Relaxed structures from a DFT study of OH on Se's site in free-standing monolayer 1T-HfSe2

They can include metastable forms and reference structures, such as a clean host or a free molecule. Learned potentials proposed many of the starting structures, and made any amorphous part.

A slab (HHf36OSe71, charge +1), relaxed in HSE06:
109
Lattice="22.623 0 0 -11.3115 19.5921 0 0 0 19" pbc="T T F"
Se -0.085 4.485 7.221
Se 20.639 1.04 7.255
Se 1.976 1.076 7.299
Se 5.657 1.098 7.427
Se 16.93 1.093 7.434
Se 3.735 4.294 7.425
Se 18.848 4.35 7.399
Se 7.629 4.408 7.41
Se 1.882 7.638 7.428
Se -1.923 7.652 7.44
Se -7.532 17.304 7.384
Se 7.52 17.388 7.429
Se 11.307 17.452 7.403
Se 9.444 1.1 7.471
Se 13.192 1.097 7.488
Se 11.33 4.369 7.501
Se 15.076 4.367 7.48
Se 5.665 7.619 7.462
Se 9.446 7.635 7.504
Se 13.198 7.627 7.519
Se 16.953 7.622 7.492
Se -3.788 10.883 7.5
Se -0.011 10.888 7.487
Se 3.772 10.888 7.48
Se 7.544 10.886 7.502
Se 11.316 10.883 7.512
Se 15.076 10.88 7.521
Se -5.66 14.121 7.496
Se -1.893 14.139 7.5
Se 1.883 14.146 7.495
Se 5.651 14.143 7.488
Se 9.428 14.148 7.479
Se 13.188 14.131 7.481
Se -3.77 17.393 7.469
Se 0.001 17.411 7.486
Se 3.761 17.409 7.482
Hf 1.583 3.284 8.771
Hf -7.537 19.423 8.839
Hf -0.017 0.173 8.855
Hf -1.828 3.183 8.86
Hf 5.79 3.351 8.857
Hf 3.751 6.501 8.947
Hf 7.529 19.585 8.936
Hf 16.986 3.263 8.987
Hf 18.85 6.503 9.003
Hf -0.04 6.579 8.956
Hf 7.561 6.579 9.044
Hf -1.901 9.805 9.046
Hf 1.889 9.798 9.024
Hf 5.642 9.799 9.039
Hf 0.002 13.059 9.05
Hf 7.537 13.076 9.048
Hf -5.636 16.277 9.042
Hf -1.877 16.324 9.04
Hf 5.654 16.326 9.037
Hf 13.141 16.317 8.986
Hf 9.432 16.368 8.976
Hf -3.764 19.589 8.985
Hf 0.006 19.582 9.039
Hf 3.769 19.589 9.031
Hf 9.482 3.265 9.051
Hf 13.222 3.264 9.056
Hf 11.326 6.541 9.081
Hf 15.089 6.529 9.065
Hf 9.43 9.815 9.068
Hf 13.199 9.798 9.087
Hf 16.963 9.786 9.076
Hf -3.769 13.046 9.066
Hf 3.769 13.063 9.053
Hf 11.298 13.066 9.053
Hf 15.073 13.056 9.077
Hf 1.888 16.323 9.05
O -0.049 2.203 9.459
Se 3.669 2.189 10.316
Se 7.491 2.195 10.531
Se 18.953 2.179 10.488
Se -1.846 5.331 10.48
Se 1.812 5.318 10.452
Se 5.63 5.407 10.521
Se -5.703 18.527 10.522
Se -9.477 18.608 10.45
Se 9.495 18.614 10.476
Se 11.313 2.172 10.61
Se 15.122 2.179 10.586
Se 9.413 5.439 10.605
Se 13.209 5.434 10.625
Se 16.999 5.413 10.582
Se 3.752 8.647 10.561
Se -3.758 8.665 10.595
Se 0 8.668 10.569
Se 7.524 8.706 10.613
Se 11.304 8.713 10.637
Se 15.087 8.697 10.635
Se -5.659 11.972 10.627
Se -1.883 11.962 10.617
Se 1.885 11.954 10.601
Se 5.654 11.966 10.604
Se 9.42 11.992 10.62
Se 13.182 11.99 10.629
Se -3.776 15.245 10.611
Se -0.005 15.239 10.606
Se 3.777 15.241 10.606
Se -7.576 15.276 10.578
Se 7.569 15.277 10.577
Se 11.3 15.289 10.575
Se -1.909 18.516 10.583
Se 1.888 18.508 10.6
Se 5.69 18.525 10.56
H 3.674 2.118 11.779

A slab (HHf36OSe71, net moment 1 μB), relaxed in HSE06:
109
Lattice="22.623 0 0 -11.3115 19.5921 0 0 0 19" pbc="T T F"
Se 1.925 1.067 7.809
Se 20.7 1.067 7.807
Se 0.001 4.399 7.81
Se 3.797 4.369 7.909
Se 18.827 4.369 7.906
Se 11.312 17.386 7.902
Se 5.685 1.102 7.97
Se 9.434 1.1 8.033
Se 13.189 1.1 8.031
Se 16.938 1.102 7.967
Se 7.547 4.365 8.031
Se 11.312 4.363 8.046
Se 15.076 4.365 8.029
Se -1.91 7.638 7.968
Se 1.911 7.637 7.968
Se 5.669 7.618 8.03
Se 16.955 7.618 8.028
Se -3.783 10.886 8.029
Se 0.001 10.891 8.006
Se 3.784 10.885 8.029
Se 7.549 10.879 8.042
Se 15.074 10.88 8.042
Se -5.661 14.139 8.029
Se -1.887 14.15 8.03
Se 1.888 14.149 8.029
Se 5.661 14.139 8.027
Se 9.434 14.14 8.024
Se 13.19 14.14 8.024
Se -7.536 17.386 7.966
Se -3.765 17.414 8.007
Se 0 17.419 8.031
Se 3.765 17.413 8.005
Se 7.538 17.385 7.964
Se 9.429 7.62 8.065
Se 13.194 7.62 8.065
Se 11.312 10.881 8.062
Hf 1.899 3.274 9.314
Hf 20.723 3.274 9.312
Hf 11.312 19.576 9.308
Hf 3.771 0.001 9.454
Hf 18.852 0 9.451
Hf 5.664 3.261 9.549
Hf 16.958 3.261 9.545
Hf -3.771 6.541 9.546
Hf 0.001 6.532 9.455
Hf 3.772 6.541 9.547
Hf -9.418 16.322 9.542
Hf 9.418 16.322 9.54
Hf 11.312 -0.001 9.59
Hf 9.43 3.266 9.603
Hf 13.193 3.266 9.602
Hf 7.541 6.531 9.612
Hf 11.312 6.534 9.628
Hf 15.082 6.531 9.61
Hf -5.658 9.799 9.599
Hf -1.882 9.799 9.562
Hf 1.883 9.799 9.563
Hf 5.658 9.799 9.599
Hf 9.429 9.795 9.625
Hf 13.194 9.795 9.625
Hf -7.54 13.059 9.597
Hf -3.769 13.063 9.587
Hf 0 13.063 9.584
Hf 3.77 13.062 9.586
Hf 7.54 13.058 9.596
Hf 11.312 13.062 9.606
Hf -5.652 16.329 9.562
Hf -1.884 16.327 9.586
Hf 1.885 16.327 9.584
Hf 5.653 16.329 9.56
Hf -3.77 19.589 9.566
Hf 3.77 19.589 9.563
O -0.001 2.176 10.211
Se 3.641 2.188 11.004
Se 18.982 2.187 11.002
Se -1.83 5.324 11.003
Se 1.83 5.325 11.004
Se -9.502 18.61 11
Se 9.501 18.61 10.999
Se 7.498 2.175 11.138
Se 15.126 2.175 11.136
Se 5.616 5.42 11.121
Se 17.007 5.419 11.118
Se 0 8.649 11.083
Se -3.748 8.672 11.135
Se 3.748 8.673 11.136
Se -1.884 11.959 11.136
Se 1.884 11.959 11.136
Se -3.783 15.248 11.137
Se 0.001 15.239 11.149
Se 3.784 15.248 11.135
Se -7.562 15.277 11.133
Se 7.562 15.277 11.131
Se 11.311 15.285 11.114
Se -5.708 18.533 11.084
Se -1.899 18.51 11.139
Se 1.9 18.51 11.138
Se 5.708 18.533 11.081
H 0 2.176 11.176
Se 11.312 2.173 11.158
Se 9.414 5.433 11.171
Se 13.209 5.433 11.17
Se 7.527 8.703 11.169
Se 11.312 8.709 11.193
Se 15.096 8.703 11.168
Se -5.653 11.976 11.154
Se 5.653 11.976 11.153
Se 9.424 11.99 11.166
Se 13.199 11.989 11.165

A slab (HHf36OSe71, net moment 1 μB), relaxed in HSE06:
109
Lattice="22.623 0 0 -11.3115 19.5921 0 0 0 19" pbc="T T F"
Se -0.085 4.485 7.224
Se 20.637 1.043 7.266
Se 1.969 1.077 7.305
Se 5.661 1.096 7.43
Se 16.93 1.09 7.446
Se 3.734 4.299 7.432
Se 18.848 4.348 7.409
Se 7.623 4.405 7.392
Se 1.882 7.64 7.436
Se -1.923 7.652 7.449
Se -7.534 17.31 7.371
Se 7.519 17.39 7.44
Se 11.303 17.452 7.41
Se 9.445 1.097 7.467
Se 13.195 1.093 7.491
Se 11.332 4.367 7.492
Se 15.079 4.364 7.473
Se 5.659 7.624 7.464
Se 9.445 7.636 7.493
Se 13.199 7.626 7.507
Se 16.959 7.621 7.49
Se -3.783 10.884 7.496
Se -0.008 10.888 7.499
Se 3.769 10.89 7.489
Se 7.54 10.889 7.505
Se 11.314 10.886 7.497
Se 15.08 10.881 7.512
Se -5.659 14.121 7.491
Se -1.888 14.139 7.504
Se 1.884 14.146 7.51
Se 5.648 14.145 7.502
Se 13.189 14.134 7.477
Se 9.423 14.151 7.484
Se -3.766 17.393 7.468
Se 0.003 17.41 7.487
Se 3.762 17.408 7.497
Hf 1.582 3.284 8.782
Hf -7.537 19.422 8.846
Hf -0.016 0.175 8.86
Hf -1.827 3.186 8.871
Hf 5.792 3.353 8.865
Hf 7.546 -0.001 8.985
Hf 15.079 -0.002 9.042
Hf 9.476 3.266 9.041
Hf 16.981 3.265 8.995
Hf 3.753 6.499 8.955
Hf 18.851 6.503 9.008
Hf -0.037 6.577 8.963
Hf 7.561 6.572 9.036
Hf 1.887 9.794 9.039
Hf 5.645 9.795 9.046
Hf 11.301 13.065 9.048
Hf -5.637 16.281 9.035
Hf -1.881 16.325 9.045
Hf 13.146 16.32 8.987
Hf 9.436 16.367 8.987
Hf 0.002 19.585 9.043
Hf 7.53 19.586 8.952
Hf 13.215 3.263 9.052
Hf 11.325 6.539 9.066
Hf 15.088 6.529 9.058
Hf -1.899 9.803 9.052
Hf 9.43 9.811 9.06
Hf 13.199 9.798 9.073
Hf 16.963 9.787 9.071
Hf -3.769 13.049 9.064
Hf 0.001 13.059 9.062
Hf 3.768 13.06 9.069
Hf 7.539 13.075 9.058
Hf 15.074 13.058 9.067
Hf 1.884 16.325 9.064
Hf 5.653 16.325 9.053
O -0.048 2.201 9.472
Se 3.672 2.19 10.313
Se 7.498 2.195 10.532
Se 18.953 2.181 10.504
Se -1.848 5.333 10.49
Se 1.814 5.32 10.461
Se 5.638 5.41 10.526
Se -5.701 18.524 10.523
Se -9.478 18.605 10.456
Se 9.499 18.613 10.487
Se 11.309 2.176 10.616
Se 15.117 2.181 10.59
Se 9.419 5.441 10.596
Se 13.205 5.436 10.616
Se 16.993 5.415 10.584
Se 3.757 8.644 10.571
Se -3.762 8.666 10.598
Se -0.002 8.666 10.589
Se 7.532 8.701 10.617
Se 11.306 8.711 10.624
Se 15.084 8.698 10.632
Se -5.662 11.972 10.623
Se -1.887 11.963 10.622
Se 1.883 11.953 10.617
Se 5.657 11.963 10.614
Se 9.425 11.987 10.617
Se 13.184 11.987 10.62
Se -3.781 15.246 10.619
Se -0.008 15.239 10.616
Se 3.775 15.241 10.625
Se -7.574 15.271 10.574
Se 7.572 15.273 10.589
Se 11.305 15.284 10.583
Se -1.912 18.518 10.586
Se 1.885 18.511 10.609
Se 5.689 18.526 10.575
H 3.679 2.117 11.776

A slab (HHf36OSe71, net moment 1 μB), relaxed in HSE06:
109
Lattice="22.623 0 0 -11.3115 19.5921 0 0 0 19" pbc="T T F"
H 20.717 2.291 7.646
Se 20.69 0.795 7.828
Se 1.961 1.033 7.996
Se -0.032 4.442 8.003
Se 5.683 1.094 8.148
Se 16.957 1.095 8.149
Se 3.731 4.336 8.12
Se 1.904 7.642 8.147
Se 9.432 1.097 8.195
Se 13.194 1.099 8.191
Se 18.927 4.318 8.173
Se 7.535 4.362 8.194
Se 11.315 4.361 8.219
Se 15.098 4.356 8.201
Se -1.904 7.637 8.154
Se 5.656 7.618 8.2
Se 9.429 7.627 8.233
Se 13.202 7.622 8.234
Se 16.971 7.609 8.2
Se -3.778 10.882 8.213
Se 0.003 10.886 8.199
Se 3.783 10.884 8.21
Se 7.546 10.888 8.239
Se 11.311 10.889 8.247
Se 15.08 10.88 8.234
Se -5.661 14.138 8.213
Se -1.885 14.143 8.206
Se 1.891 14.142 8.203
Se 5.666 14.137 8.209
Se 13.189 14.148 8.214
Se 9.434 14.16 8.222
Se -7.533 17.388 8.166
Se -3.767 17.411 8.196
Se 0 17.415 8.2
Se 3.769 17.408 8.193
Se 7.532 17.395 8.174
Se 11.316 17.459 8.162
Hf 1.745 3.195 9.569
Hf 3.792 0.008 9.662
Hf 7.545 0.003 9.745
Hf 15.061 0.003 9.735
Hf 0.066 0.148 9.66
Hf -1.75 3.309 9.734
Hf 5.615 3.271 9.703
Hf 17.004 3.262 9.726
Hf -3.766 6.532 9.716
Hf 3.745 6.5 9.706
Hf 0.016 6.551 9.657
Hf -9.436 16.347 9.72
Hf 9.444 16.364 9.736
Hf 7.454 19.562 9.718
Hf 9.417 3.268 9.765
Hf 13.206 3.268 9.769
Hf 7.525 6.529 9.768
Hf 11.311 6.532 9.786
Hf 15.098 6.518 9.778
Hf -5.651 9.797 9.782
Hf -1.876 9.789 9.754
Hf 1.887 9.795 9.756
Hf 5.644 9.793 9.78
Hf 9.42 9.8 9.799
Hf 13.198 9.794 9.799
Hf -7.542 13.068 9.785
Hf -3.762 13.056 9.77
Hf 0.006 13.055 9.766
Hf 3.768 13.056 9.774
Hf 7.539 13.072 9.792
Hf 11.306 13.073 9.794
Hf -5.652 16.323 9.752
Hf -1.881 16.32 9.757
Hf 1.887 16.319 9.755
Hf 5.647 16.31 9.751
Hf -0.003 19.59 9.757
O -0.042 2.171 10.177
Se 3.642 2.192 11.197
Se 18.978 2.174 11.213
Se 1.825 5.325 11.206
Se -9.465 18.606 11.234
Se 9.487 18.642 11.202
Se 7.494 2.185 11.289
Se 11.311 2.177 11.315
Se 15.12 2.178 11.295
Se -1.821 5.371 11.278
Se 5.611 5.418 11.288
Se 9.412 5.436 11.33
Se 13.21 5.434 11.333
Se 17.011 5.42 11.308
Se -3.749 8.667 11.31
Se -0.001 8.667 11.287
Se 3.749 8.66 11.303
Se 7.527 8.695 11.34
Se 15.097 8.696 11.338
Se -5.651 11.97 11.337
Se -1.884 11.961 11.324
Se 1.881 11.962 11.328
Se 5.651 11.973 11.342
Se 13.199 11.987 11.348
Se -3.775 15.246 11.317
Se -0.001 15.242 11.317
Se 3.77 15.248 11.323
Se -7.561 15.275 11.31
Se 7.561 15.282 11.315
Se 11.315 15.293 11.313
Se -5.685 18.529 11.279
Se -1.892 18.51 11.31
Se 1.892 18.511 11.311
Se 5.657 18.519 11.303
Se 11.312 8.703 11.353
Se 9.426 11.987 11.354

A slab (HHf36OSe71, charge -1), relaxed in r2SCAN+rVV10:
109
Lattice="22.5286 0 0 -11.2643 19.5103 0 0 0 19" pbc="T T F"
Se 20.559 1.03 7.561
Se 16.858 1.082 7.714
Se 15.018 4.338 7.75
Se 18.798 4.324 7.703
Se 7.489 17.309 7.716
Se 11.266 17.367 7.706
Se 1.953 1.119 7.761
Se 5.651 1.091 7.786
Se 9.381 1.081 7.797
Se 13.126 1.082 7.77
Se 7.497 4.328 7.802
Se 11.262 4.333 7.781
Se 0.069 4.383 7.76
Se -1.863 7.599 7.777
Se 1.893 7.602 7.785
Se 5.618 7.582 7.803
Se 9.379 7.584 7.784
Se 13.143 7.591 7.773
Se 16.913 7.583 7.768
Se -3.749 10.844 7.792
Se 0.009 10.84 7.801
Se 3.75 10.836 7.798
Se 7.506 10.839 7.784
Se 11.267 10.841 7.775
Se 15.027 10.844 7.784
Se -5.626 14.094 7.794
Se -1.876 14.092 7.801
Se 1.873 14.085 7.795
Se 5.623 14.078 7.773
Se 9.388 14.088 7.754
Se 13.146 14.107 7.772
Se -7.493 17.349 7.78
Se -3.751 17.349 7.802
Se -0.008 17.341 7.795
Se 3.74 17.333 7.767
Se 3.658 4.28 7.908
Hf -0.035 0.145 9.2
Hf -1.77 3.152 9.2
Hf 7.501 19.507 9.224
Hf 3.734 0.045 9.335
Hf 11.257 0.005 9.348
Hf 15.015 0.003 9.313
Hf 9.357 3.251 9.348
Hf 13.14 3.252 9.325
Hf 16.927 3.251 9.263
Hf -3.714 6.46 9.298
Hf 0.03 6.464 9.333
Hf 7.493 6.494 9.347
Hf 11.265 6.5 9.328
Hf 15.038 6.498 9.312
Hf -5.618 9.748 9.334
Hf -1.865 9.733 9.347
Hf 9.383 9.757 9.331
Hf 13.146 9.759 9.33
Hf -7.51 13.025 9.336
Hf 7.51 13.007 9.329
Hf 11.268 13.026 9.316
Hf -9.406 16.316 9.301
Hf -5.646 16.281 9.35
Hf 1.872 16.256 9.341
Hf 5.632 16.254 9.315
Hf 9.401 16.289 9.266
Hf 7.493 0.012 9.371
Hf 5.562 3.251 9.36
Hf 3.721 6.445 9.36
Hf 1.88 9.735 9.371
Hf 5.617 9.732 9.35
Hf -3.756 13.006 9.353
Hf -0.004 12.998 9.36
Hf 3.755 12.998 9.351
Hf -1.888 16.26 9.36
Hf 1.681 3.139 9.649
O -0.159 2.077 9.888
Se 18.842 2.153 10.788
Se -1.86 5.3 10.833
Se 5.655 18.441 10.838
Se -9.483 18.503 10.836
Se 9.408 18.494 10.789
Se 7.523 2.171 10.917
Se 11.281 2.175 10.893
Se 15.055 2.174 10.852
Se 5.636 5.422 10.922
Se 9.395 5.425 10.897
Se 13.156 5.42 10.877
Se 16.917 5.392 10.851
Se -3.751 8.63 10.88
Se -0.01 8.671 10.906
Se 3.763 8.681 10.918
Se 7.519 8.675 10.898
Se 11.27 8.674 10.885
Se 15.025 8.66 10.881
Se -5.641 11.917 10.897
Se -1.883 11.918 10.907
Se 1.881 11.929 10.913
Se 5.645 11.934 10.896
Se 9.394 11.935 10.881
Se 13.135 11.932 10.883
Se -7.543 15.198 10.883
Se -3.761 15.172 10.908
Se 0.005 15.178 10.908
Se 3.765 15.184 10.89
Se 7.532 15.203 10.855
Se 11.251 15.207 10.855
Se -5.637 18.418 10.907
Se -1.87 18.428 10.912
Se 1.89 18.432 10.889
Se 3.831 2.091 10.969
Se 1.848 5.524 10.967
H 1.45 3.006 11.439

A slab (HHf36OSe71, charge -1), relaxed in r2SCAN+rVV10:
109
Lattice="22.5286 0 0 -11.2643 19.5103 0 0 0 19" pbc="T T F"
H -1.792 3.205 7.446
Se 20.566 0.792 7.992
Se 0.211 4.557 7.992
Se 1.992 1.018 8.076
Se 18.607 4.433 8.107
Se 5.686 1.086 8.328
Se 16.837 1.058 8.265
Se 3.781 4.341 8.263
Se 14.966 4.347 8.334
Se 16.86 7.628 8.333
Se -1.885 7.653 8.264
Se 1.935 7.663 8.315
Se -7.483 17.294 8.328
Se 7.474 17.255 8.315
Se 11.273 17.315 8.262
Se 9.397 1.084 8.417
Se 13.119 1.079 8.398
Se 7.523 4.346 8.39
Se 11.249 4.339 8.414
Se 5.651 7.601 8.393
Se 9.386 7.595 8.426
Se 13.12 7.6 8.403
Se 7.51 10.839 8.436
Se 11.257 10.836 8.426
Se -3.761 10.862 8.398
Se 0.012 10.867 8.406
Se 3.77 10.857 8.43
Se 15.009 10.851 8.413
Se -5.627 14.082 8.418
Se -1.872 14.093 8.443
Se 1.879 14.09 8.447
Se 5.625 14.069 8.43
Se 9.385 14.068 8.392
Se 13.141 14.074 8.389
Se -3.74 17.334 8.417
Se 0.001 17.337 8.443
Se 3.737 17.319 8.406
Hf -1.755 3.183 9.246
Hf -0.017 0.176 9.665
Hf 1.719 3.185 9.665
Hf 3.734 0.012 9.791
Hf 18.801 0.035 9.765
Hf 16.968 3.25 9.789
Hf -3.717 6.443 9.789
Hf -0.015 6.466 9.765
Hf 15.039 0.009 9.922
Hf 5.584 3.253 9.874
Hf 13.167 3.253 9.946
Hf 3.723 6.468 9.865
Hf 15.043 6.49 9.905
Hf -5.62 9.732 9.946
Hf -1.876 9.733 9.922
Hf 9.403 16.309 9.864
Hf 13.115 16.3 9.872
Hf 7.5 0.006 9.958
Hf 11.269 0.005 9.987
Hf 9.38 3.251 9.972
Hf 7.494 6.495 9.962
Hf 11.268 6.499 9.971
Hf 1.873 9.732 9.957
Hf 5.622 9.75 9.982
Hf 9.386 9.757 9.99
Hf 13.147 9.756 9.971
Hf -7.512 13.014 9.972
Hf -3.757 13.001 9.987
Hf 0.005 12.997 10.002
Hf 3.757 13.007 10.005
Hf 7.511 13.022 9.982
Hf 11.263 13.026 9.961
Hf -5.643 16.264 9.958
Hf -1.877 16.258 9.996
Hf 1.888 16.26 10.001
Hf 5.652 16.276 9.957
O -0.029 2.187 10.152
Se 18.977 2.232 11.167
Se -1.831 5.213 11.167
Se 3.6 2.184 11.323
Se 1.807 5.289 11.333
Se -9.479 18.553 11.323
Se 9.466 18.553 11.332
Se 15.096 2.195 11.436
Se 16.954 5.386 11.402
Se -3.74 8.592 11.436
Se -0.007 8.59 11.433
Se 5.699 18.474 11.433
Se 7.452 2.184 11.487
Se 11.272 2.182 11.522
Se 5.581 5.394 11.464
Se 9.377 5.419 11.526
Se 13.171 5.42 11.5
Se 3.737 8.609 11.494
Se 15.034 8.646 11.5
Se 7.502 8.657 11.535
Se 11.271 8.668 11.536
Se -5.641 11.909 11.522
Se -1.883 11.885 11.524
Se 1.878 11.9 11.542
Se 5.644 11.917 11.549
Se 9.396 11.938 11.535
Se 13.137 11.932 11.526
Se -7.552 15.216 11.487
Se -3.775 15.18 11.535
Se 3.775 15.186 11.542
Se 7.555 15.222 11.494
Se 11.262 15.233 11.464
Se -1.892 18.442 11.534
Se -5.698 18.465 11.454
Se 1.907 18.451 11.523
Se -0.001 15.176 11.554

A slab (HHf36OSe71, charge -1), relaxed in HSE06:
109
Lattice="22.623 0 0 -11.3115 19.5921 0 0 0 19" pbc="T T F"
Se 20.644 1.032 7.559
Se 16.932 1.084 7.704
Se 18.879 4.341 7.694
Se 15.082 4.356 7.735
Se 9.429 14.149 7.745
Se 7.522 17.383 7.71
Se 11.314 17.443 7.706
Se 1.965 1.122 7.763
Se 5.672 1.093 7.781
Se 9.418 1.084 7.783
Se 13.181 1.085 7.755
Se 7.525 4.342 7.788
Se 11.308 4.349 7.763
Se 0.072 4.405 7.759
Se -1.869 7.632 7.77
Se 1.899 7.632 7.778
Se 5.638 7.612 7.788
Se 9.417 7.616 7.765
Se 13.199 7.624 7.756
Se 16.984 7.617 7.757
Se -3.765 10.89 7.786
Se 0.007 10.885 7.792
Se 3.764 10.881 7.783
Se 7.536 10.886 7.767
Se 11.315 10.888 7.762
Se 15.091 10.892 7.776
Se -1.886 14.15 7.793
Se 1.879 14.143 7.782
Se 5.647 14.137 7.76
Se -5.65 14.153 7.791
Se 13.202 14.168 7.768
Se -7.524 17.421 7.78
Se -3.769 17.42 7.795
Se -0.009 17.412 7.782
Se 3.756 17.405 7.754
Se 3.671 4.296 7.905
Hf -0.035 0.151 9.201
Hf -1.771 3.161 9.195
Hf 7.531 19.586 9.224
Hf 3.752 0.045 9.339
Hf 11.303 0.004 9.335
Hf 15.077 0.003 9.301
Hf 9.396 3.264 9.333
Hf 13.196 3.266 9.309
Hf 17.001 3.265 9.251
Hf -3.73 6.486 9.287
Hf 0.03 6.492 9.333
Hf 7.523 6.52 9.33
Hf 11.311 6.526 9.31
Hf 15.1 6.525 9.297
Hf -5.642 9.787 9.327
Hf -1.874 9.773 9.342
Hf 5.64 9.771 9.335
Hf 9.422 9.797 9.313
Hf 13.201 9.799 9.317
Hf -7.542 13.079 9.334
Hf -3.772 13.06 9.35
Hf 3.77 13.052 9.337
Hf 7.541 13.061 9.316
Hf 11.315 13.081 9.308
Hf -5.669 16.348 9.349
Hf 1.88 16.324 9.328
Hf 5.656 16.32 9.306
Hf -9.445 16.385 9.3
Hf 9.442 16.357 9.262
Hf 7.525 0.011 9.363
Hf 5.585 3.263 9.356
Hf 3.733 6.471 9.355
Hf 1.887 9.776 9.361
Hf -0.004 13.052 9.351
Hf -1.895 16.328 9.351
Hf 1.69 3.153 9.65
O -0.158 2.088 9.875
Se 15.116 2.184 10.839
Se 18.918 2.164 10.782
Se -1.871 5.324 10.827
Se 16.986 5.415 10.84
Se 7.562 15.264 10.848
Se 5.675 18.516 10.832
Se -9.522 18.578 10.837
Se 9.446 18.57 10.789
Se 7.557 2.18 10.908
Se 11.329 2.184 10.878
Se 5.662 5.446 10.912
Se 9.434 5.449 10.88
Se 13.209 5.443 10.861
Se -3.767 8.665 10.874
Se -0.01 8.712 10.902
Se 3.781 8.72 10.907
Se 7.55 8.71 10.882
Se 11.315 8.709 10.869
Se 15.085 8.695 10.87
Se -5.665 11.965 10.894
Se -1.889 11.969 10.902
Se 1.89 11.98 10.903
Se 5.669 11.982 10.882
Se 9.432 11.981 10.869
Se 13.188 11.979 10.877
Se -3.774 15.235 10.905
Se 0.006 15.241 10.898
Se 3.78 15.246 10.879
Se -7.574 15.26 10.883
Se 11.297 15.268 10.853
Se -5.655 18.494 10.907
Se -1.875 18.505 10.903
Se 1.897 18.509 10.877
Se 3.852 2.098 10.969
Se 1.856 5.555 10.967
H 1.464 3.025 11.441

A slab (HHf36OSe71, charge -1), relaxed in HSE06:
109
Lattice="22.623 0 0 -11.3115 19.5921 0 0 0 19" pbc="T T F"
H -1.792 3.212 7.426
Se 20.644 0.78 7.993
Se 0.22 4.588 7.991
Se 2.011 1.016 8.079
Se 18.677 4.455 8.107
Se 5.714 1.089 8.341
Se 16.904 1.06 8.276
Se 3.802 4.361 8.268
Se 15.024 4.367 8.345
Se -1.892 7.688 8.274
Se 1.946 7.699 8.325
Se 16.927 7.663 8.344
Se 7.502 17.323 8.327
Se -7.512 17.365 8.341
Se 11.321 17.385 8.268
Se 9.437 1.087 8.435
Se 13.173 1.082 8.415
Se 7.557 4.363 8.402
Se 11.296 4.357 8.429
Se 5.677 7.634 8.403
Se 9.426 7.627 8.439
Se 13.174 7.632 8.416
Se -3.777 10.909 8.413
Se 0.012 10.914 8.421
Se 3.786 10.904 8.444
Se 7.542 10.884 8.449
Se 11.305 10.881 8.439
Se 15.071 10.897 8.428
Se -5.649 14.141 8.434
Se 5.647 14.128 8.445
Se 9.424 14.125 8.404
Se 13.196 14.132 8.401
Se -3.755 17.406 8.435
Se 3.751 17.391 8.423
Se 1.886 14.15 8.465
Se -1.88 14.153 8.461
Se 0.001 17.41 8.462
Hf -1.758 3.191 9.224
Hf -0.02 0.178 9.66
Hf 1.724 3.196 9.659
Hf 3.75 0.011 9.805
Hf 18.881 0.034 9.775
Hf 17.041 3.265 9.793
Hf -3.732 6.467 9.793
Hf -0.014 6.49 9.772
Hf 15.102 0.009 9.94
Hf 5.606 3.268 9.885
Hf 3.738 6.495 9.873
Hf 15.106 6.517 9.918
Hf -1.884 9.775 9.937
Hf 9.442 16.376 9.873
Hf 13.169 16.369 9.883
Hf 7.532 0.006 9.977
Hf 11.316 0.005 10.007
Hf 9.419 3.265 9.989
Hf 13.224 3.267 9.962
Hf 7.526 6.522 9.974
Hf 11.315 6.526 9.986
Hf -5.644 9.772 9.96
Hf 1.88 9.771 9.971
Hf 5.645 9.79 9.995
Hf 9.425 9.797 10.004
Hf 13.203 9.796 9.986
Hf -7.544 13.068 9.988
Hf -3.773 13.055 10.005
Hf 0.005 13.052 10.02
Hf 3.774 13.06 10.021
Hf 7.542 13.076 9.996
Hf 11.311 13.08 9.974
Hf -5.667 16.332 9.976
Hf -1.885 16.327 10.016
Hf 1.896 16.328 10.021
Hf 5.675 16.344 9.973
O -0.026 2.192 10.122
Se 19.061 2.244 11.165
Se -1.839 5.23 11.163
Se 3.61 2.196 11.33
Se 1.815 5.306 11.337
Se -9.523 18.633 11.33
Se 9.509 18.633 11.339
Se 15.162 2.206 11.45
Se 17.028 5.408 11.411
Se -3.756 8.625 11.448
Se -0.006 8.626 11.446
Se 5.724 18.55 11.449
Se 7.481 2.194 11.504
Se 11.319 2.193 11.541
Se 5.603 5.416 11.476
Se 9.415 5.442 11.542
Se 13.227 5.444 11.516
Se 3.754 8.642 11.507
Se 7.534 8.692 11.549
Se 15.097 8.681 11.515
Se -1.891 11.934 11.542
Se -5.666 11.959 11.539
Se 9.436 11.988 11.55
Se 13.191 11.983 11.542
Se -7.586 15.281 11.503
Se 7.59 15.285 11.508
Se 11.309 15.297 11.476
Se -5.723 18.542 11.473
Se 1.916 18.528 11.544
Se 11.318 8.704 11.551
Se 1.887 11.949 11.56
Se 5.669 11.965 11.565
Se -3.791 15.243 11.555
Se -0.001 15.239 11.574
Se 3.792 15.248 11.561
Se -1.9 18.519 11.555
